Relaxed structures: Nb5Cr4Al

One point defect at a time was put into Nb5Cr4Al: Cr vacancy (site 1 of 2); Al-on-Nb antisite (8-fold site). The perfect cell has 40 atoms. Its lattice was held, and the atoms relaxed.

A neutral Cr vacancy (site 1 of 2) in Nb5Cr4Al (P4/mmm), 40-atom cell, relaxed in r2SCAN:
{"group": "I4mm", "cell": {"a": 6.261, "c": 30.902}, "sites": [["Al", "2a", 0, 0, 0.0003], ["Al", "2a", 0, 0, 0.4995], ["Al", "4b", 0, 0.5, 0.4997], ["Cr", "2a", 0, 0, 0.1003], ["Cr", "2a", 0, 0, 0.2002], ["Cr", "2a", 0, 0, 0.4002], ["Cr", "2a", 0, 0, 0.5998], ["Cr", "2a", 0, 0, 0.7007], ["Cr", "2a", 0, 0, 0.7997], ["Cr", "2a", 0, 0, 0.8995], ["Cr", "4b", 0, 0.5, 0.1001], ["Cr", "4b", 0, 0.5, 0.2014], ["Cr", "4b", 0, 0.5, 0.2997], ["Cr", "4b", 0, 0.5, 0.3993], ["Nb", "8c", 0.2467, 0.2467, 0.3475], ["Nb", "8c", 0.248, 0.248, 0.2508], ["Nb", "8c", 0.249, 0.249, 0.9444], ["Nb", "8c", 0.2494, 0.2494, 0.5552], ["Nb", "8c", 0.2498, 0.2498, 0.6522]]}

A neutral Cr vacancy (site 1 of 2) in Nb5Cr4Al (P4/mmm), 40-atom cell, relaxed in PBEsol:
{"group": "I4mm", "cell": {"a": 6.203, "c": 30.771}, "sites": [["Al", "2a", 0, 0, 0.0004], ["Al", "2a", 0, 0, 0.4994], ["Al", "4b", 0, 0.5, 0.4997], ["Cr", "2a", 0, 0, 0.1013], ["Cr", "2a", 0, 0, 0.2005], ["Cr", "2a", 0, 0, 0.3993], ["Cr", "2a", 0, 0, 0.6007], ["Cr", "2a", 0, 0, 0.701], ["Cr", "2a", 0, 0, 0.7993], ["Cr", "2a", 0, 0, 0.8983], ["Cr", "4b", 0, 0.5, 0.1011], ["Cr", "4b", 0, 0.5, 0.2016], ["Cr", "4b", 0, 0.5, 0.2994], ["Cr", "4b", 0, 0.5, 0.3983], ["Nb", "8c", 0.2463, 0.2463, 0.3472], ["Nb", "8c", 0.2478, 0.2478, 0.2509], ["Nb", "8c", 0.2487, 0.2487, 0.9439], ["Nb", "8c", 0.2492, 0.2492, 0.5556], ["Nb", "8c", 0.2498, 0.2498, 0.6524]]}

A neutral Al-on-Nb antisite (8-fold site) in Nb5Cr4Al (P4/mmm), 40-atom cell, spin-polarized, relaxed in r2SCAN:
{"group": "I4/mmm", "cell": {"a": 6.261, "c": 30.902}, "sites": [["Al", "2a", 0, 0, 0], ["Al", "8f", 0.25, 0.25, 0.25], ["Cr", "16m", 0.2465, 0.2465, 0.4507], ["Cr", "16m", 0.2492, 0.2492, 0.1497], ["Nb", "2b", 0, 0, 0.5], ["Nb", "4c", 0, 0.5, 0], ["Nb", "4e", 0, 0, 0.0978], ["Nb", "4e", 0, 0, 0.195], ["Nb", "4e", 0, 0, 0.304], ["Nb", "4e", 0, 0, 0.3991], ["Nb", "8g", 0, 0.5, 0.1001], ["Nb", "8g", 0, 0.5, 0.1954]]}

A neutral Al-on-Nb antisite (8-fold site) in Nb5Cr4Al (P4/mmm), 40-atom cell, spin-polarized, relaxed in PBEsol:
{"group": "I4/mmm", "cell": {"a": 6.203, "c": 30.771}, "sites": [["Al", "2a", 0, 0, 0], ["Al", "8f", 0.25, 0.25, 0.25], ["Cr", "16m", 0.2476, 0.2476, 0.4507], ["Cr", "16m", 0.2493, 0.2493, 0.1487], ["Nb", "2b", 0, 0, 0.5], ["Nb", "4c", 0, 0.5, 0], ["Nb", "4e", 0, 0, 0.0956], ["Nb", "4e", 0, 0, 0.1937], ["Nb", "4e", 0, 0, 0.3048], ["Nb", "4e", 0, 0, 0.4006], ["Nb", "8g", 0, 0.5, 0.098], ["Nb", "8g", 0, 0.5, 0.1943]]}
